Relaxed surfaces of NaTl3Se4 (P4/mcc)

Miller indices refer to the conventional cell with roughly a = 7.8 Å, c = 7.0 Å. A slab's termination, or an adsorbate's site, needn't be the most stable one. Unless it was free, the lattice is the bulk crystal's, which may come from another functional.

A (310) slab (10 Na, 40 Se and 30 Tl atoms), relaxed in r2SCAN+rVV10 with the first 28 atoms held:
80
Lattice="6.9716 0 0 0 24.8523 0 0 0 27.2462" pbc="T T F"
Se 0 4.56 11.748
Se 3.486 17.155 11.832
Se 0 0.633 11.97
Se 3.486 12.975 12.139
Tl 1.743 7.456 12.38
Tl 5.229 7.456 12.38
Na 1.743 19.882 12.38
Na 5.229 19.882 12.38
Se 3.486 1.937 12.622
Se 0 14.279 12.791
Se 3.486 22.609 12.929
Se 0 10.351 13.013
Tl 1.743 3.728 13.623
Tl 5.229 3.728 13.623
Tl 1.743 16.154 13.623
Tl 5.229 16.154 13.623
Se 0 21.957 14.233
Se 3.486 9.699 14.317
Se 0 18.029 14.455
Se 3.486 5.519 14.624
Tl 1.743 0 14.866
Tl 5.229 0 14.866
Na 1.743 12.426 14.866
Na 5.229 12.426 14.866
Se 3.486 19.333 15.107
Se 0 6.823 15.276
Se 3.486 15.153 15.414
Se 0 2.896 15.498
Se 6.957 4.248 7.284
Se 6.881 12.184 7.313
Se 3.321 16.68 7.59
Tl 5.782 23.956 7.574
Tl 2.282 6.595 7.937
Na 5.531 9.798 7.918
Tl 5.419 19.33 8
Se 0.01 2.029 8.07
Tl 2.894 13.84 8.335
Tl 5.734 5.698 9.147
Tl 2.165 18.213 9.282
Se 3.477 24.824 9.362
Se 0.066 7.931 9.452
Se 6.951 12.653 9.586
Se 3.355 20.465 9.847
Tl 5.399 15.559 9.901
Se 3.544 9.443 10.045
Se 6.842 21.942 10.016
Na 5.165 2.396 10.241
Na 1.829 2.505 10.158
Se 3.469 5.078 10.255
Se 6.791 18.083 10.42
Tl 1.749 23.516 11.016
Tl 1.759 11.191 11.089
Tl 5.176 23.665 11.161
Tl 5.187 11.196 11.258
Tl 1.785 21.112 15.988
Tl 1.796 8.643 16.085
Tl 5.222 8.792 16.23
Tl 5.212 21.117 16.158
Se 0.18 14.225 16.826
Se 3.503 2.378 16.991
Na 1.807 5.06 17.005
Na 5.143 4.95 17.089
Se 0.13 10.366 17.23
Se 3.427 22.865 17.201
Tl 1.573 16.749 17.345
Se 3.617 11.843 17.399
Se 0.021 19.655 17.66
Se 6.905 24.377 17.794
Se 3.495 7.484 17.885
Tl 4.807 14.095 17.964
Tl 1.238 1.758 18.099
Tl 4.077 18.468 18.911
Se 6.961 5.426 19.176
Tl 1.552 12.978 19.246
Tl 4.69 0.861 19.309
Na 1.441 22.51 19.328
Tl 1.189 8.352 19.672
Se 3.65 15.628 19.656
Se 0.09 20.124 19.933
Se 0.015 3.207 19.962

A (110) slab (6 Na, 24 Se and 18 Tl atoms), relaxed in r2SCAN+rVV10 with the first 24 atoms held:
48
Lattice="6.9716 0 0 0 11.1143 0 0 0 31.4914" pbc="T T F"
Se 3.486 2.684 12.238
Se 0 8.43 12.238
Na 1.743 0 12.967
Na 5.229 0 12.967
Tl 1.743 5.557 12.967
Tl 5.229 5.557 12.967
Se 0 2.684 13.696
Se 3.486 8.43 13.696
Se 3.486 0.729 15.651
Tl 1.743 2.779 15.746
Tl 5.229 2.779 15.746
Tl 1.743 8.336 15.746
Tl 5.229 8.336 15.746
Se 0 10.385 15.651
Se 3.486 4.828 15.84
Se 0 6.286 15.84
Se 0 2.873 17.795
Se 3.486 8.241 17.795
Tl 1.743 0 18.524
Tl 5.229 0 18.524
Na 1.743 5.557 18.524
Na 5.229 5.557 18.524
Se 3.486 2.873 19.253
Se 0 8.241 19.253
Tl 5.229 0 7.732
Se 3.754 2.883 8.134
Na 5.229 5.557 8.057
Se 6.704 8.232 8.134
Tl 1.88 2.761 10.02
Tl 1.605 8.353 10.02
Se 0.085 0.727 10.201
Se 0.101 4.779 10.162
Se 3.385 6.336 10.162
Se 3.4 10.388 10.201
Tl 5.334 2.765 10.34
Tl 5.123 8.35 10.34
Tl 1.637 2.793 21.151
Tl 1.848 8.322 21.151
Se 6.87 0.779 21.33
Se 6.886 4.831 21.29
Se 3.571 6.284 21.29
Se 3.587 10.336 21.33
Tl 5.091 2.796 21.471
Tl 5.366 8.318 21.471
Na 1.743 0 23.435
Se 3.218 2.674 23.358
Se 0.268 8.44 23.358
Tl 1.743 5.557 23.76
